Relaxed structures: P63/mmc NiSb(10-10) on Pnma TiSi(110)

2 cells of NiSb(10-10) on 1 of TiSi(110), with [0001] along [001]; the film is strained by −2.2% and −4.9% in the plane and +3.7% along its normal. The learned potential PET-MAD placed the film on the substrate, for up to three pairs of terminations. DFT then relaxed up to 6 Å on each side of the interface, with the rest of the substrate held and the rest of the film rigid, and the same atoms of each slab alone.

The interface (16 Ni, 16 Sb, 16 Si and 16 Ti atoms), relaxed in r2SCAN+rVV10:
64
Lattice="4.9881 0 0 0 7.4433 0 0 0 40.32" pbc="T T F"
Si 1.836 0.611 7.029
Ti 4.349 0.014 7.646
Ti 0.602 2.746 8.147
Si 3.133 2.145 8.23
Si 0.633 5.261 8.5
Ti 3.092 4.509 9.159
Ti 1.853 7.362 9.557
Si 4.268 6.593 9.977
Si 1.816 2.371 10.281
Ti 4.36 1.622 10.655
Ti 0.645 4.509 11.096
Si 3.232 3.751 11.563
Si 0.725 6.955 11.829
Ti 3.129 6.202 12.25
Ti 1.855 1.627 12.701
Si 4.266 0.879 13.118
Si 1.772 4.101 13.397
Ti 4.349 3.353 13.815
Ti 0.644 6.239 14.273
Si 3.223 5.477 14.702
Si 0.719 1.265 14.98
Ti 3.137 0.497 15.416
Ti 1.835 3.409 15.898
Si 4.259 2.635 16.271
Si 1.797 5.902 16.529
Ti 4.362 5.103 16.978
Ti 0.68 0.551 17.437
Si 3.281 7.199 17.965
Si 0.573 2.945 18.244
Ti 3.084 2.229 18.493
Ti 1.832 5.082 18.844
Si 4.278 4.735 19.521
Sb 1.617 7.379 20.203
Sb 1.868 3.249 20.791
Ni 0.502 5.187 21.478
Ni 3.013 5.376 21.482
Ni 3.037 1.367 21.734
Ni 0.529 1.487 21.896
Sb 4.238 3.373 22.878
Sb 4.308 7.02 22.898
Sb 1.782 5.237 23.86
Sb 1.835 1.462 24.026
Ni 0.547 3.365 25.154
Ni 3.034 3.385 25.172
Ni 0.551 7.044 25.187
Ni 3.049 7.037 25.195
Sb 4.295 1.484 26.418
Sb 4.295 5.206 26.418
Sb 1.8 3.344 27.471
Sb 1.8 7.066 27.471
Ni 0.558 1.483 28.693
Ni 3.043 1.483 28.691
Ni 0.558 5.205 28.693
Ni 3.043 5.205 28.691
Sb 4.296 3.344 29.879
Sb 4.296 7.066 29.879
Sb 1.802 1.483 31.03
Sb 1.802 5.204 31.03
Ni 0.526 3.344 32.096
Ni 3.072 3.343 32.099
Ni 0.526 7.065 32.096
Ni 3.072 7.065 32.099
Sb 4.295 1.482 33.39
Sb 4.295 5.204 33.39

The strained slab of P63/mmc NiSb(10-10) alone (16 Ni and 16 Sb atoms), relaxed in r2SCAN+rVV10:
32
Lattice="4.9881 0 0 0 7.4433 0 0 0 25.92" pbc="T T F"
Sb 1.78 3.334 6.564
Sb 1.781 7.056 6.563
Ni 0.565 1.473 7.801
Ni 2.996 1.473 7.801
Ni 0.565 5.195 7.801
Ni 2.996 5.195 7.801
Sb 4.275 3.334 8.856
Sb 4.274 7.056 8.856
Sb 1.78 1.474 10.037
Sb 1.78 5.196 10.037
Ni 0.529 3.335 11.213
Ni 3.031 3.335 11.213
Ni 0.529 7.057 11.213
Ni 3.031 7.057 11.213
Sb 4.274 1.474 12.431
Sb 4.274 5.196 12.431
Sb 1.78 3.334 13.485
Sb 1.78 7.056 13.485
Ni 0.537 1.473 14.706
Ni 3.023 1.473 14.704
Ni 0.537 5.195 14.706
Ni 3.023 5.195 14.704
Sb 4.276 3.334 15.893
Sb 4.276 7.056 15.893
Sb 1.781 1.473 17.043
Sb 1.781 5.195 17.043
Ni 0.506 3.334 18.11
Ni 3.052 3.333 18.112
Ni 0.506 7.056 18.11
Ni 3.052 7.055 18.112
Sb 4.275 1.472 19.403
Sb 4.275 5.194 19.403

The interface (16 Ni, 16 Sb, 16 Si and 16 Ti atoms), relaxed in r2SCAN+rVV10:
64
Lattice="4.9881 0 0 0 7.4433 0 0 0 40.32" pbc="T T F"
Ti 1.946 5.649 7.126
Si 4.44 4.837 7.197
Si 1.782 0.673 7.421
Ti 4.365 7.326 8.075
Ti 0.637 2.788 8.502
Si 3.182 2.088 8.672
Si 0.682 5.229 9.185
Ti 3.116 4.489 9.559
Ti 1.85 7.371 10.004
Si 4.242 6.614 10.467
Si 1.804 2.362 10.7
Ti 4.354 1.622 11.105
Ti 0.635 4.475 11.611
Si 3.214 3.738 12.008
Si 0.722 6.939 12.278
Ti 3.133 6.191 12.695
Ti 1.855 1.627 13.165
Si 4.272 0.882 13.573
Si 1.769 4.094 13.861
Ti 4.343 3.35 14.294
Ti 0.615 6.208 14.755
Si 3.162 5.483 15.175
Si 0.726 1.226 15.43
Ti 3.139 0.494 15.848
Ti 1.887 3.349 16.3
Si 4.309 2.602 16.751
Si 1.74 5.754 17.14
Ti 4.299 5.049 17.398
Ti 0.641 0.527 17.857
Si 3.137 7.17 18.352
Si 0.805 3.123 18.594
Ti 3.141 2.195 18.94
Sb 4.147 4.541 20.196
Sb 4.679 0.518 20.514
Ni 0.913 2.702 20.856
Ni 3.337 2.456 21.551
Ni 0.732 6.062 21.653
Ni 3.245 6.228 21.804
Sb 1.968 0.669 22.72
Sb 1.99 4.25 22.752
Sb 4.488 2.469 23.81
Sb 4.51 6.169 23.934
Ni 0.776 0.633 25.019
Ni 3.263 0.604 25.116
Ni 0.772 4.278 25.052
Ni 3.257 4.316 25.114
Sb 2.007 2.456 26.314
Sb 2.007 6.178 26.314
Sb 4.501 0.595 27.367
Sb 4.501 4.316 27.367
Ni 0.756 2.455 28.587
Ni 3.259 2.455 28.589
Ni 0.756 6.177 28.587
Ni 3.259 6.177 28.589
Sb 2.009 0.595 29.775
Sb 2.009 4.316 29.775
Sb 4.503 2.455 30.926
Sb 4.503 6.176 30.926
Ni 0.785 0.594 31.994
Ni 3.227 0.594 31.992
Ni 0.785 4.315 31.994
Ni 3.227 4.316 31.992
Sb 2.008 2.454 33.286
Sb 2.008 6.176 33.286
